Relaxed structures: Im-3m V(100) on 4H SiC(10-10)

7 cells of V(100) on 2 of SiC(10-10), with [001] along [1-210]; the film is strained by +3.2% and −3.5% in the plane and +0.3% along its normal. The learned potential PET-MAD placed the film on the substrate, for up to three pairs of terminations. DFT then relaxed up to 6 Å on each side of the interface, with the rest of the substrate held and the rest of the film rigid, and the same atoms of each slab alone.

The interface (C56Si56V56), relaxed in r2SCAN+rVV10:
168
Lattice="3.074 0 0 0 20.1256 0 0 0 43.2" pbc="T T F"
C 1.536 0.694 7.024
C 1.536 10.757 7.024
Si 1.536 2.399 7.085
Si 1.536 12.462 7.085
C 3.072 3.258 7.642
Si 3.072 9.985 7.633
C 3.072 13.321 7.642
Si 3.072 20.048 7.633
Si 3.072 5.066 7.939
C 3.071 8.194 7.87
Si 3.072 15.129 7.939
C 3.071 18.257 7.87
Si 1.535 7.62 8.604
Si 1.535 17.683 8.604
C 1.536 5.689 8.676
C 1.536 15.752 8.676
C 3.073 0.627 9.55
Si 0 2.467 9.585
C 3.073 10.69 9.55
Si 0 12.53 9.585
Si 1.536 0.002 10.421
C 1.536 3.169 10.409
Si 1.536 10.065 10.421
C 1.536 13.232 10.409
Si 1.537 5.047 10.481
C 1.536 8.179 10.458
Si 1.537 15.11 10.481
C 1.536 18.242 10.458
C 3.073 5.664 11.326
Si 0 7.579 11.319
C 3.073 15.727 11.326
Si 0 17.641 11.319
C 1.537 0.625 12.215
Si 1.537 2.516 12.215
C 1.537 10.687 12.215
Si 1.537 12.579 12.215
Si 0 0.001 13.102
C 0 3.147 13.102
Si 0 5.033 13.102
C 0 8.178 13.102
Si 0 10.064 13.102
C 0 13.21 13.102
Si 0 15.095 13.102
C 0 18.241 13.102
C 1.537 5.656 13.99
Si 1.537 7.548 13.99
C 1.537 15.719 13.99
Si 1.537 17.611 13.99
C 0 0.625 14.877
Si 0 2.516 14.877
C 0 10.687 14.877
Si 0 12.579 14.877
Si 1.537 0.001 15.765
C 1.537 3.147 15.765
Si 1.537 5.033 15.765
C 1.537 8.178 15.765
Si 1.537 10.064 15.765
C 1.537 13.21 15.765
Si 1.537 15.095 15.765
C 1.537 18.241 15.765
C 0 5.656 16.652
Si 0 7.548 16.652
C 0 15.719 16.652
Si 0 17.611 16.652
C 1.537 0.625 17.539
Si 1.537 2.516 17.539
C 1.537 10.687 17.539
Si 1.537 12.579 17.539
Si 0 0.001 18.427
C 0 3.147 18.427
Si 0 5.033 18.427
C 0 8.178 18.427
Si 0 10.064 18.427
C 0 13.21 18.427
Si 0 15.095 18.427
C 0 18.241 18.427
C 1.537 5.656 19.314
Si 1.537 7.548 19.314
C 1.537 15.719 19.314
Si 1.537 17.611 19.314
C 0 0.625 20.174
Si 3.074 2.518 20.193
C 0.001 10.688 20.188
Si 0.001 12.582 20.222
Si 1.537 0.003 21.046
C 1.537 3.158 21.067
Si 1.536 5.033 21.078
C 1.538 8.175 21.105
Si 1.538 10.066 21.067
C 1.538 13.207 21.128
Si 1.537 15.082 21.107
C 1.538 18.236 21.106
C 3.073 5.656 21.974
Si 0.001 7.545 21.993
C 3.073 15.73 22.022
Si 0.001 17.627 22.014
C 1.537 0.667 22.756
Si 1.538 2.518 22.84
C 1.537 10.688 22.815
Si 1.536 12.576 22.953
Si 0.001 0.21 23.715
C 0.001 3.077 23.728
Si 0.001 4.904 23.698
Si 0 10.109 23.716
C 0.002 8.181 23.779
Si 0.001 15.045 23.762
C 0 18.311 23.77
C 3.072 13.141 23.868
C 1.539 5.538 24.603
Si 1.539 7.453 24.663
Si 1.537 18.525 24.827
C 1.534 15.455 24.965
V 0.003 2.613 25.75
V 3.073 16.866 25.749
V 0.002 8.951 25.93
V 0 11.568 25.867
V 3.061 14.037 25.918
V 0.004 5.859 26.11
V 0.002 0.05 26.18
V 1.541 4.267 27.211
V 1.535 15.62 27.29
V 1.54 7.284 27.39
V 1.535 10.117 27.441
V 1.539 18.503 27.367
V 1.538 1.384 27.458
V 1.53 12.817 27.466
V 0 2.851 28.789
V 0.003 5.668 28.821
V 3.069 14.309 28.849
V 0.002 17.105 28.785
V 3.072 8.514 28.883
V 3.068 11.389 28.92
V 3.073 19.959 28.91
V 1.535 4.151 30.324
V 1.535 15.7 30.327
V 1.532 1.309 30.382
V 1.534 7.002 30.387
V 1.531 9.889 30.392
V 1.531 12.811 30.417
V 1.534 18.527 30.357
V 3.067 2.688 31.838
V 3.067 5.563 31.838
V 3.067 8.438 31.838
V 3.067 11.313 31.838
V 3.067 14.188 31.838
V 3.067 17.063 31.838
V 3.067 19.938 31.838
V 1.529 1.249 33.361
V 1.529 4.125 33.361
V 1.529 7 33.361
V 1.529 9.875 33.361
V 1.529 12.75 33.361
V 1.529 15.625 33.361
V 1.529 18.5 33.361
V 3.064 2.684 34.866
V 3.064 5.559 34.866
V 3.064 8.434 34.866
V 3.064 11.309 34.866
V 3.064 14.184 34.866
V 3.064 17.059 34.866
V 3.064 19.934 34.866
V 1.524 1.246 36.211
V 1.524 4.121 36.211
V 1.524 6.996 36.211
V 1.524 9.871 36.211
V 1.524 12.746 36.211
V 1.524 15.621 36.211
V 1.524 18.497 36.211

The strained slab of Im-3m V(100) alone (V56), relaxed in r2SCAN+rVV10:
56
Lattice="3.074 0 0 0 20.1256 0 0 0 24" pbc="T T F"
V 3.063 2.743 6.93
V 3.063 5.618 6.93
V 3.063 8.493 6.93
V 3.063 11.368 6.93
V 3.063 14.243 6.93
V 3.063 17.118 6.93
V 3.063 19.993 6.93
V 1.527 1.307 8.24
V 1.527 4.182 8.24
V 1.527 7.057 8.24
V 1.527 9.932 8.24
V 1.527 12.807 8.24
V 1.527 15.683 8.24
V 1.527 18.558 8.24
V 3.064 2.746 9.729
V 3.064 5.621 9.729
V 3.064 8.496 9.729
V 3.064 11.371 9.729
V 3.064 14.247 9.729
V 3.064 17.122 9.729
V 3.064 19.997 9.729
V 1.528 1.31 11.259
V 1.528 4.185 11.259
V 1.528 7.06 11.259
V 1.528 9.935 11.259
V 1.528 12.811 11.259
V 1.528 15.686 11.259
V 1.528 18.561 11.259
V 3.066 2.749 12.726
V 3.066 5.624 12.726
V 3.066 8.499 12.726
V 3.066 11.374 12.726
V 3.066 14.249 12.726
V 3.066 17.124 12.726
V 3.066 19.999 12.726
V 1.528 1.31 14.249
V 1.528 4.185 14.249
V 1.528 7.06 14.249
V 1.528 9.935 14.249
V 1.528 12.811 14.249
V 1.528 15.686 14.249
V 1.528 18.561 14.249
V 3.064 2.745 15.754
V 3.064 5.62 15.754
V 3.064 8.495 15.754
V 3.064 11.37 15.754
V 3.064 14.245 15.754
V 3.064 17.12 15.754
V 3.064 19.995 15.754
V 1.523 1.307 17.1
V 1.523 4.182 17.1
V 1.523 7.057 17.1
V 1.523 9.932 17.1
V 1.523 12.807 17.1
V 1.523 15.682 17.1
V 1.523 18.557 17.1
